Relaxed surfaces of Ru2Ir2PtB5 (Imm2)

Miller indices refer to the conventional cell with roughly a = 2.9 Å, b = 15.4 Å, c = 4.7 Å. A slab's termination, or an adsorbate's site, needn't be the most stable one. Unless it was free, the lattice is the bulk crystal's, which may come from another functional.

A (101) slab (15 B, 6 Ir, 3 Pt and 6 Ru atoms), relaxed in RPBE with the first 16 atoms held:
30
Lattice="5.5759 0 0 -2.7879 7.9295 0 0 0 21.0427" pbc="T T F"
B 1.885 3.347 6.13
B -0.902 4.582 6.13
Ir 1.171 1.44 6.569
Ru 3.846 2.577 6.587
Ru 1.058 5.352 6.587
Ir -1.617 6.49 6.569
B 0.246 3.389 6.761
B 3.034 4.541 6.761
B 2.643 0 7.071
Pt 4.671 0 7.577
B 3.402 3.416 8.425
B 0.614 4.513 8.425
Ir 2.617 1.462 8.898
Ru -0.192 2.606 8.911
Ru 2.596 5.323 8.911
Ir -0.171 6.467 8.898
B 1.788 3.404 9.42
B -1 4.525 9.42
B 3.892 0 9.816
Pt 0.528 0 10.01
B -0.662 3.408 11.023
B 2.126 4.522 11.023
Ru 1.295 2.591 11.327
Ru -1.493 5.339 11.327
Ir 4.116 1.448 11.405
Ir 1.328 6.482 11.405
B 3.283 3.376 11.73
B 0.495 4.553 11.73
B 5.507 0 12.15
Pt 1.923 0 12.398

A (101) slab with N added as an adsorbate (15 B, 6 Ir, 1 N, 3 Pt and 6 Ru atoms), relaxed in RPBE with the first 14 atoms held:
31
Lattice="5.5759 0 0 -2.7879 7.9295 0 0 0 21.0427" pbc="T T F"
Pt 1.947 0 6.072
B 5.514 0 6.342
B 3.293 3.373 6.818
B 0.505 4.557 6.818
Ir 4.131 1.441 7.139
Ir 1.343 6.488 7.139
Ru 1.309 2.594 7.219
Ru -1.479 5.335 7.219
B -0.65 3.407 7.519
B 2.138 4.523 7.519
Pt 0.594 0 8.425
B 3.957 0 8.771
B 1.79 3.402 9.146
B -0.998 4.527 9.146
Ru -0.183 2.608 9.639
Ru 2.595 5.314 9.619
Ir -0.151 6.479 9.641
Ir 2.63 1.464 9.654
B 3.412 3.424 10.109
B 0.625 4.5 10.099
Pt 4.696 0.046 10.965
B -0.148 7.915 11.401
B 0.272 3.399 11.688
B 3.043 4.578 11.693
Ru 1.061 5.4 11.947
Ir -1.625 6.521 11.944
Ru 3.841 2.676 12.038
Ir 1.235 1.437 12.065
B -0.888 4.617 12.395
B 1.833 3.575 12.712
N 2.304 2.472 13.462

A (101) slab with N added as an adsorbate (15 B, 6 Ir, 1 N, 3 Pt and 6 Ru atoms), relaxed in RPBE with the first 14 atoms held:
31
Lattice="5.5759 0 0 -2.7879 7.9295 0 0 0 21.0427" pbc="T T F"
Pt 1.947 0 6.072
B 5.514 0 6.342
B 3.293 3.373 6.818
B 0.505 4.557 6.818
Ir 4.131 1.441 7.139
Ir 1.343 6.488 7.139
Ru 1.309 2.594 7.219
Ru -1.479 5.335 7.219
B -0.65 3.407 7.519
B 2.138 4.523 7.519
Pt 0.594 0 8.425
B 3.957 0 8.771
B 1.79 3.402 9.146
B -0.998 4.527 9.146
Ru -0.195 2.62 9.617
Ru 2.574 5.349 9.591
Ir -0.151 6.467 9.644
Ir 2.651 1.462 9.672
B 3.399 3.452 10.106
B 0.65 4.502 10.1
Pt 1.869 7.884 10.949
B -0.167 7.842 11.462
B 0.306 3.342 11.615
Ru 3.884 2.544 11.909
Ir -1.7 6.368 11.9
Ir 1.147 1.362 11.961
Ru 1.011 5.36 11.971
B -0.884 4.492 12.319
B 1.82 3.082 12.811
B 3.089 4.495 12.848
N 1.902 4.266 13.618

A (101) slab with N added as an adsorbate (15 B, 6 Ir, 1 N, 3 Pt and 6 Ru atoms), relaxed in RPBE with the first 14 atoms held:
31
Lattice="5.5759 0 0 -2.7879 7.9295 0 0 0 21.0427" pbc="T T F"
Pt 1.947 0 6.072
B 5.514 0 6.342
B 3.293 3.373 6.818
B 0.505 4.557 6.818
Ir 4.131 1.441 7.139
Ir 1.343 6.488 7.139
Ru 1.309 2.594 7.219
Ru -1.479 5.335 7.219
B -0.65 3.407 7.519
B 2.138 4.523 7.519
Pt 0.594 0 8.425
B 3.957 0 8.771
B 1.79 3.402 9.146
B -0.998 4.527 9.146
Ru -0.173 2.609 9.619
Ru 2.61 5.338 9.635
Ir 2.624 1.471 9.663
Ir -0.16 6.457 9.671
B 3.407 3.419 10.077
B 0.628 4.509 10.081
Pt 4.716 0.005 10.96
B 0.29 3.347 11.726
B 3.083 4.57 11.761
Ru 3.881 2.587 11.945
Ru 1.097 5.306 11.948
Ir 1.264 1.484 12.025
Ir -1.531 6.442 11.979
B 3.23 0.338 12.291
B 1.928 3.405 12.381
B -0.84 4.535 12.358
N -0.644 7.846 13.071

A (101) slab (15 B, 6 Ir, 3 Pt and 6 Ru atoms), relaxed in RPBE with the first 14 atoms held:
30
Lattice="5.5759 0 0 -2.7879 7.9295 0 0 0 21.0427" pbc="T T F"
Pt 1.947 0 6.072
B 5.514 0 6.342
B 3.293 3.373 6.818
B 0.505 4.557 6.818
Ir 4.131 1.441 7.139
Ir 1.343 6.488 7.139
Ru 1.309 2.594 7.219
Ru -1.479 5.335 7.219
B -0.65 3.407 7.519
B 2.138 4.523 7.519
Pt 0.594 0 8.425
B 3.957 0 8.771
B 1.79 3.402 9.146
B -0.998 4.527 9.146
Ru -0.189 2.616 9.637
Ru 2.598 5.314 9.638
Ir 2.645 1.456 9.662
Ir -0.143 6.473 9.661
B 3.41 3.428 10.09
B 0.623 4.5 10.09
Pt 4.688 -0.001 10.974
B 2.667 0.001 11.496
B 0.255 3.388 11.778
B 3.041 4.542 11.775
Ru 3.854 2.58 11.944
Ru 1.066 5.351 11.945
Ir 1.181 1.437 11.975
Ir -1.605 6.492 11.974
B 1.896 3.347 12.406
B -0.893 4.581 12.405

A (010) slab (5 B, 2 Ir, 1 Pt and 2 Ru atoms), relaxed in RPBE with the first 6 atoms held:
10
Lattice="2.8783 0 0 0 4.7756 0 0 0 20.8871" pbc="T T F"
Ir 0 4.775 6.113
Ru 1.439 2.379 7.121
B 0 0.932 7.914
B 0 3.825 7.9
B 1.439 1.437 9.025
B 1.439 3.319 9.011
Ru 0 4.755 9.808
Ir 1.439 2.434 10.982
B 0 3.617 11.968
Pt 1.439 0.188 12.556

A (010) slab (5 B, 2 Ir, 1 Pt and 2 Ru atoms), relaxed in RPBE with the first 4 atoms held:
10
Lattice="2.8783 0 0 0 4.7756 0 0 0 20.8871" pbc="T T F"
Pt 1.439 0.194 5.827
B 0 3.623 6.417
Ir 1.439 2.44 7.403
Ru 0 4.766 8.566
B 1.439 1.427 9.349
B 1.439 3.342 9.363
B 0 0.986 10.464
B 0 3.817 10.477
Ru 1.439 2.397 11.261
Ir 0 0.017 12.253

A (010) slab with N added as an adsorbate (10 B, 4 Ir, 1 N, 2 Pt and 4 Ru atoms), relaxed in RPBE with the first 8 atoms held:
21
Lattice="2.8783 4.7756 0 -2.8783 4.7756 0 0 0 20.8871" pbc="T T F"
Pt -1.439 4.97 5.827
Pt 1.439 4.97 5.827
B 0 3.623 6.417
B 0 8.398 6.417
Ir -1.439 2.44 7.403
Ir 1.439 2.44 7.403
Ru 0 4.766 8.566
Ru 0 9.542 8.566
B -1.439 3.341 9.347
B -1.439 6.203 9.332
B 1.439 3.346 9.365
B 1.439 6.197 9.354
B -0.004 0.987 10.458
B 0.004 3.808 10.468
B 0.004 5.762 10.458
B -0.004 8.584 10.469
Ru -1.439 2.428 11.249
Ru -1.439 7.142 11.246
Ir -2.801 4.784 12.351
Ir -0.078 4.781 12.351
N 1.439 4.821 13.428
